Relaxed structures: amorphous Hf78Y22 oxynitride with 47% N

A learned potential made each cell by melting and quenching, and DFT then relaxed it at 0 K.

A cell of the glass, with its volume free (Hf31N29O32Y9), relaxed in r2SCAN+rVV10:
101
Lattice="11.1133 0 0 0 11.1133 0 0 0 11.1133" pbc="T T T"
Y 9.009 7.214 0.103
O 5.128 3.494 0.28
N 2.416 6.622 0.254
Hf 0.497 3.336 0.671
O 5.396 6.069 0.661
Hf 8.563 1.744 0.769
N 6.712 0.524 0.904
O 1.298 1.513 1.198
Hf 3.52 4.994 1.214
N 9.441 10.928 1.178
N 1.818 9.436 1.356
O 7.914 5.547 1.471
O 10.564 7.605 1.624
O 9.896 3.075 1.707
N 3.715 0.856 1.848
Hf 5.478 1.987 1.765
Hf 1.374 7.52 1.787
Hf 7.732 9.952 1.759
Hf 3.749 9.895 1.908
N 5.083 8.355 2.101
N 1.58 4.135 2.244
N 7.405 2.571 2.4
O 4.156 3.447 2.438
Y 0.311 10.851 2.398
Hf 6.526 6.782 2.691
Hf 2.485 2.298 2.933
N 8.075 8.209 2.886
Hf 8.749 4.216 3.019
O 4.402 5.765 3.188
O 7.515 10.834 3.671
N 1.602 7.066 3.801
O 3.204 9.811 3.873
O 1.555 0.872 3.963
O 7.074 5.012 3.992
N 5.266 1.868 4.148
Hf 1.172 5.105 4.071
N 10.218 5.24 4.067
Y 10.23 7.736 4.074
O 10.663 9.93 4.11
Hf 7.313 1.604 4.29
Hf 4.753 4.058 4.346
Y 3.966 7.738 4.289
O 8.979 2.759 4.547
N 6.189 7.385 4.593
N 2.808 3.583 4.723
Hf 7.328 9.089 4.834
Hf 4.164 0.06 4.944
N 5.494 9.82 5.452
O 8.679 7.646 5.824
Y 0.844 10.801 5.782
Hf 7.18 6.124 5.853
Y 10.134 3.752 6.072
N 5.433 4.888 6.186
N 1.032 5.115 6.19
N 0.213 8.5 6.304
O 7.175 1.764 6.424
N 0.849 2.062 6.529
N 3.541 7.42 6.513
O 8.193 10.053 6.524
Hf 2.27 3.502 6.703
Hf 1.541 7.041 6.673
N 3.125 10.637 6.654
O 8.185 4.615 7.035
Hf 4.851 8.962 7.241
Hf 6.263 3.469 7.308
O 6.258 7.356 7.278
N 4.362 2.533 7.384
Hf 9.698 8.855 7.368
Hf 8.44 0.648 7.609
O 9.46 2.38 7.827
N 10.382 10.912 7.826
Hf 4.657 6.137 7.933
Hf 3.852 0.762 8.09
O 3.031 4.818 8.342
O 5.516 10.635 8.279
Hf 0.347 1.685 8.456
O 0.447 3.869 8.596
O 1.327 7.092 8.68
N 5.687 4.527 9.003
N 2.339 1.708 9.198
N 4.389 7.787 9.163
Y 9.408 4.077 9.278
O 9.765 8.45 9.381
O 8.003 0.295 9.504
Hf 4.008 3.268 9.603
Hf 1.485 5.352 9.722
O 8.14 5.787 9.876
Y 2.34 8.587 10.016
O 4.642 1.272 10.11
O 1.21 10.556 10.064
Y 10.125 10.475 10.165
Hf 6.125 10.798 10.265
O 10.398 2.002 10.401
O 7.858 3.1 10.529
O 10.857 5.061 10.806
N 2.489 3.91 10.86
Hf 6.732 4.74 10.855
N 4.113 9.913 10.889
Hf 2.667 0.589 10.967
N 7.068 8.944 11.029
Hf 5.244 8.021 11.085

A cell of the glass, with its volume free (Hf31N29O32Y9), relaxed in r2SCAN+rVV10:
101
Lattice="11.0883 0 0 0 11.0883 0 0 0 11.0883" pbc="T T T"
N 3.885 4.511 0.131
O 6.482 4.631 0.094
Hf 3.617 8.032 0.086
N 0.767 4.344 0.193
Hf 2.54 3.069 0.281
O 9.04 5.063 0.446
N 9.799 2.336 0.525
Hf 1.019 6.38 0.504
O 6.17 10.133 0.463
Hf 10.729 0.496 0.555
O 0.283 8.343 1.028
N 3.163 9.947 0.974
Y 7.174 6.447 1.149
N 6.598 2.051 1.228
N 9.235 10.404 1.308
Hf 10.452 3.99 1.744
N 2.522 7.148 1.752
O 8.828 7.688 1.909
Y 5.071 3.822 1.991
Y 4.363 0.354 2.127
N 3.322 2.367 2.056
O 0.818 11.075 2.079
Hf 1.695 9.062 2.177
Y 7.344 9.5 2.228
O 10.996 5.964 2.392
O 5.826 7.917 2.558
O 8.657 3.606 2.945
O 0.862 3.505 2.998
O 6.324 5.424 3.029
Hf 7.501 1.719 3.103
N 6.379 0.025 3.586
Y 1.896 5.789 3.631
Hf 9.996 7.408 3.569
Y 10.489 10.714 3.658
Hf 2.389 2.534 3.896
N 0.598 8.755 3.907
O 3.475 0.636 4.053
O 8.955 9.131 4.061
N 6.205 2.793 4.243
N 3.496 4.343 4.19
Hf 5.247 6.894 4.153
O 9.047 1.124 4.389
Hf 7.537 4.477 4.481
O 8.915 6.071 4.719
O 3.292 7.308 4.723
O 0.693 1.155 4.824
Hf 5.082 1.202 5.18
O 0.35 6.521 5.177
O 6.497 7.971 5.282
Y 7.414 9.969 5.325
O 0.247 3.754 5.669
N 6.072 5.406 5.728
Hf 1.52 8.285 5.736
Hf 10.191 2.15 5.833
Hf 4.503 4.079 6.004
O 2.731 9.877 5.996
N 3.227 2.208 6.116
N 8.68 3.688 6.24
Hf 10.245 5.293 6.301
N 5.693 10.833 6.383
Hf 1.872 0.578 6.502
O 8.515 0.045 6.925
Hf 6.994 6.811 6.964
N 5.757 2.438 7.112
N 0.304 9.331 7.194
O 1.878 7.096 7.403
O 8.967 6.524 7.523
N 10.997 1.33 7.564
Y 4.28 9.577 7.591
Hf 6.814 0.661 7.802
Hf 7.379 3.61 7.848
N 4.003 4.721 7.945
N 5.998 8.12 8.024
N 2.889 0.477 8.237
O 0.035 5.019 8.197
Hf 10.159 10.589 8.18
Hf 3.749 2.317 8.364
Hf 2.121 5.358 8.522
O 6.796 5.362 8.559
Hf 1.189 8.372 8.948
O 2.109 3.297 9.062
O 5.769 10.644 9.077
O 8.939 3.901 9.232
N 7.199 2.031 9.423
Y 11.04 2.959 9.41
O 8.546 9.891 9.416
Hf 9.233 5.985 9.532
N 2.993 9.136 9.452
Hf 6.676 8.782 9.791
Hf 5.065 5.442 9.887
N 2.38 6.67 10.025
O 10.807 7.19 9.984
N 0.135 10.144 10.009
Hf 2.554 11.025 10.231
N 4.046 1.516 10.438
N 8.165 7.476 10.378
Hf 5.971 0.906 10.693
O 1.228 1.465 10.681
N 5.437 7.271 10.761
Hf 7.994 3.203 11.055
Hf 9.641 8.844 11.06

A cell of the glass, with its volume free (Hf32N29O34Y9), relaxed in r2SCAN+rVV10:
104
Lattice="11.301 0 0 0 11.301 0 0 0 11.301" pbc="T T T"
O 0.041 9.563 0.01
N 3.951 4.659 0.138
N 1.492 6.316 0.176
O 2.716 9.906 0.479
O 8.573 0.543 0.56
N 6.539 3.802 0.608
Hf 10.816 5.228 0.699
Y 4.124 0.2 0.791
O 11.214 1.084 0.769
O 10.468 7.308 0.82
O 9.508 3.569 0.853
O 6.021 10.454 0.881
Hf 6.47 8.518 0.977
O 6.885 6.511 1.409
Y 1.445 8.368 1.389
O 8.384 8.914 1.512
Hf 2.542 5.278 1.57
Y 10.001 10.575 1.562
Hf 1.329 2.057 1.795
N 0.951 3.988 1.815
O 3.355 1.948 2.022
Hf 5.09 3.371 1.951
O 6.194 1.715 2.362
Y 8.091 3.014 2.442
O 9.96 5.615 2.508
Hf 9.375 7.53 2.641
N 4.265 5.176 2.926
O 5.503 8.337 2.857
N 1.697 6.369 3.197
O 2.374 9.052 3.234
O 4.365 10.93 3.184
Hf 6.118 6.122 3.313
N 10.766 8.972 3.284
Y 6.606 11.184 3.453
O 9.525 0.465 3.574
O 6.538 4.088 3.575
N 1.111 1.481 3.725
Hf 0.192 4.965 3.809
N 9.745 3.54 4.013
O 7.948 6.851 4.038
Hf 3.079 0.845 4.141
O 8.041 9.588 4.097
Hf 4.052 9.048 4.36
Hf 1.053 7.96 4.46
Hf 10.577 1.826 4.669
Hf 3.38 5.764 4.749
Hf 9.844 9.94 4.933
O 3.99 2.347 4.966
N 10.827 6.42 5.037
O 1.737 4.337 5.126
N 5.413 6.837 5.146
N 6.937 1.25 5.283
Hf 7.097 8.217 5.387
O 5.762 9.864 5.409
O 2.91 10.638 5.407
N 2.874 7.659 5.504
Hf 5.827 2.881 5.755
Hf 9.059 4.457 5.811
O 10.661 0.224 6.027
N 8.953 8.619 6.293
N 0.521 8.978 6.264
N 4.248 4.594 6.357
O 7.092 4.369 6.475
N 10.199 3.03 6.616
Hf 2.652 3.368 6.62
Hf 6.385 0.011 6.859
Hf 10.551 7.352 6.889
Hf 1.246 10.963 6.91
Hf 5.562 5.964 7.186
N 2.367 1.414 7.305
O 9.519 5.636 7.368
Hf 2.254 8.028 7.544
N 5.408 1.84 7.561
N 6.655 7.809 7.552
Y 9.674 1.248 7.914
N 8.022 10.942 8.004
N 0.845 6.554 8.087
N 3.996 7.064 8.212
O 2.59 10.062 8.175
Hf 8.259 8.955 8.265
N 1.824 3.928 8.43
Hf 11.013 4.578 8.405
N 5.263 10.392 8.542
N 0.269 0.116 8.701
Hf 4.025 0.659 8.681
O 10.024 8.305 8.813
Hf 1.323 1.955 9.101
Hf 5.335 8.43 9.051
O 5.964 5.161 9.175
N 10.76 2.733 9.443
Y 6.312 2.983 9.473
O 8.143 1.896 9.61
Y 2.744 5.657 9.616
O 1.756 8.33 9.678
N 10.413 5.538 10.062
Hf 11.241 7.44 10.114
O 7.206 8.943 10.118
Hf 1.515 10.322 10.108
N 2.596 0.902 10.309
O 5.273 1.257 10.338
Y 7.072 11.225 10.305
Hf 9.697 2.053 10.999
O 5.14 7.587 10.964
Hf 5.758 5.537 11.165

A cell of the glass, with its volume free (Hf31N29O32Y9), relaxed in r2SCAN+rVV10:
101
Lattice="11.151 0 0 0 11.151 0 0 0 11.151" pbc="T T T"
O 7.208 4.116 0.035
N 6.368 8.347 0.019
O 3.062 0.104 0.141
O 10.945 0.735 0.59
Hf 8.148 8.339 0.959
O 3.692 8.517 1.043
Y 1.536 1.922 1.146
Y 1.483 7.577 1.165
N 5.371 6.045 1.301
O 9.046 10.199 1.251
N 8.369 6.348 1.371
Y 3.68 4.577 1.497
N 8.131 2.146 1.824
Hf 6.901 4.804 1.896
Hf 3.219 10.315 2.034
Hf 9.677 0.802 2.179
O 10.588 7.99 2.276
Hf 4.85 7.57 2.59
O 2.601 0.985 2.763
O 11.137 2.257 2.819
N 5.442 3.485 2.768
Hf 9.552 6.347 3.029
N 1.763 9.35 2.956
O 0.052 5.235 3.078
N 3.118 6.661 3.096
O 2.538 3.918 3.201
N 4.7 9.73 3.291
Hf 6.935 1.913 3.577
N 8.157 4.916 3.71
N 7.553 11.095 3.722
N 10.599 11.063 3.816
Hf 0.022 9.029 3.887
Hf 1.784 5.565 4.132
N 6.318 7.609 4.096
Hf 1.311 1.116 4.346
Y 10.116 3.594 4.401
Hf 4.358 3.604 4.528
Hf 6.354 9.634 4.56
N 9.211 7.4 4.742
O 8.549 2.123 4.783
Y 3.101 8.966 4.901
O 1.269 7.557 5.072
Hf 9.121 0.203 5.235
O 2.861 2.325 5.236
Hf 7.352 6.17 5.174
N 5.627 2.171 5.29
O 0.359 2.366 5.608
O 3.006 4.906 5.678
O 5.671 4.995 5.71
N 1.943 10.835 5.742
O 0.277 4.955 5.845
O 10.529 9.618 5.805
O 4.925 9.951 6.026
O 7.941 9.93 6.178
Y 3.931 0.846 6.519
O 8.393 4.361 6.507
Hf 9.283 8.218 6.572
O 3.668 7.585 6.688
Hf 6.64 3.148 6.817
Hf 1.684 3.516 6.756
O 7.565 7.24 7.008
Hf 1.604 7.087 7.058
N 9.845 0.819 7.196
Hf 0.469 10.525 7.218
Hf 9.987 5.053 7.523
Hf 4.463 5.516 7.46
N 10.703 6.973 7.501
O 7.011 1.421 7.692
O 2.633 2.188 7.876
Hf 4.73 9.024 7.879
N 5.161 3.702 8.091
N 2.448 5.431 8.106
N 1.442 8.866 8.095
Hf 8.058 10.958 8.133
N 0.167 3.705 8.389
O 9.858 9.532 8.365
N 6.608 9.49 8.623
N 4.034 10.948 8.586
N 5.407 6.797 8.834
Hf 10.417 1.826 8.903
O 8.703 5.875 8.97
O 0.673 0.325 9.145
Hf 7.311 7.579 9.131
Y 4.086 2.21 9.524
Hf 10.902 7.781 9.463
O 3.796 8.735 9.741
Hf 2.252 10.099 9.709
N 8.801 0.592 9.878
Hf 1.634 4.829 9.868
O 9.437 3.063 10.233
N 9.074 8.288 10.386
Y 5.426 10.391 10.481
N 0.216 6.137 10.613
O 5.886 1.353 10.669
Hf 4.64 7.139 10.737
Hf 10.107 10.318 10.652
Y 9.304 5.144 10.848
N 0.747 9.12 10.798
N 2.603 3.325 10.94
Hf 7.712 2.178 10.991
O 2.881 6.094 11.091

A cell of the glass, with its volume free (Hf31N29O32Y9), relaxed in r2SCAN+rVV10:
101
Lattice="11.0362 0 0 0 11.0362 0 0 0 11.0362" pbc="T T T"
O 5.857 3.819 0.015
N 2.776 1.776 0.102
Hf 5.977 10.289 0.084
Hf 3.297 8.543 0.2
Hf 0.579 6.611 0.347
N 10.076 7.971 0.543
N 4.851 6.967 0.816
Hf 9.934 3.778 0.895
N 5.772 1.096 0.98
O 9.8 10.728 0.96
N 3.237 4.546 1.056
Hf 4.375 2.701 1.164
O 7.346 9.135 1.248
N 0.373 2.5 1.384
O 8.132 2.598 1.389
Hf 0.4 9.476 1.462
N 8.636 5.212 1.616
N 4.47 9.652 1.716
N 1.847 7.882 1.826
O 0.069 5.749 2.087
Y 8.875 7.274 2.437
Hf 5.857 8.14 2.38
Hf 4.385 5.62 2.563
N 6.534 6.17 2.626
Y 8.623 0.781 2.653
O 5.406 3.781 2.705
Hf 4.989 0.343 2.87
Hf 7.445 4.096 2.851
N 1.326 10.511 2.94
N 3.731 1.884 3.099
Hf 2.913 9.189 3.247
Y 1.448 1.698 3.285
O 10.512 8.452 3.337
Hf 0.906 6.827 3.579
O 4.239 7.507 3.566
O 6.75 0.426 3.758
O 8.752 2.662 3.762
O 7.221 8.359 3.962
O 2.16 5.333 4.091
O 9.815 0.247 4.426
O 4.338 10.148 4.4
O 4.605 5.392 4.711
O 7.103 4.321 4.831
N 1.941 8.273 4.803
Hf 0.158 9.829 4.771
Y 4.856 3.248 4.864
Y 6.57 6.428 5.023
O 10.772 6.141 5.158
N 0.264 2.718 5.266
Y 6.501 9.965 5.443
O 1.576 0.07 5.537
Hf 9.314 2.197 5.628
Hf 1.27 4.406 5.702
Hf 3.465 6.975 5.675
N 2.761 2.836 6.322
N 5.199 7.893 6.361
N 10.176 8.932 6.411
O 7.795 0.81 6.506
Y 3.269 9.92 6.548
O 5.114 0.011 6.704
O 2.828 5.418 6.775
Hf 1.241 1.496 6.938
O 5.543 3.774 6.887
Hf 9.987 6.926 6.882
N 7.914 6.527 7.033
O 10.286 1.025 7.102
O 8.982 3.638 7.071
O 0.233 5.041 7.446
Hf 9.202 10.4 7.444
N 2.332 8.006 7.507
O 7.31 9.56 7.559
Hf 7.2 4.523 7.837
Hf 3.907 3.358 7.93
Hf 6.362 0.743 8.087
Hf 6.48 7.649 8.06
N 1.945 10.956 8.208
Hf 1.786 6.209 8.371
O 7.096 2.599 8.667
O 10.984 7.271 8.69
N 4.588 1.652 8.802
Hf 10.162 3.813 8.811
O 0.708 2.477 8.903
Hf 1.021 9.15 8.851
N 5.772 5.844 8.98
N 10.145 10.08 9.211
N 2.836 4.456 9.282
O 8.417 4.791 9.496
Hf 3.291 0.391 9.715
N 7.379 0.147 9.909
O 7.487 7.986 9.891
N 4.473 9.717 9.889
N 2.404 6.971 10.222
O 9.415 2.469 10.266
Hf 4.141 5.609 10.389
Y 0.059 0.923 10.454
N 0.066 4.791 10.46
Hf 7.21 2.205 10.65
Hf 8.853 9.329 10.608
N 1.584 9.871 10.789
Hf 1.822 3.545 10.894
Y 7.163 5.942 10.947
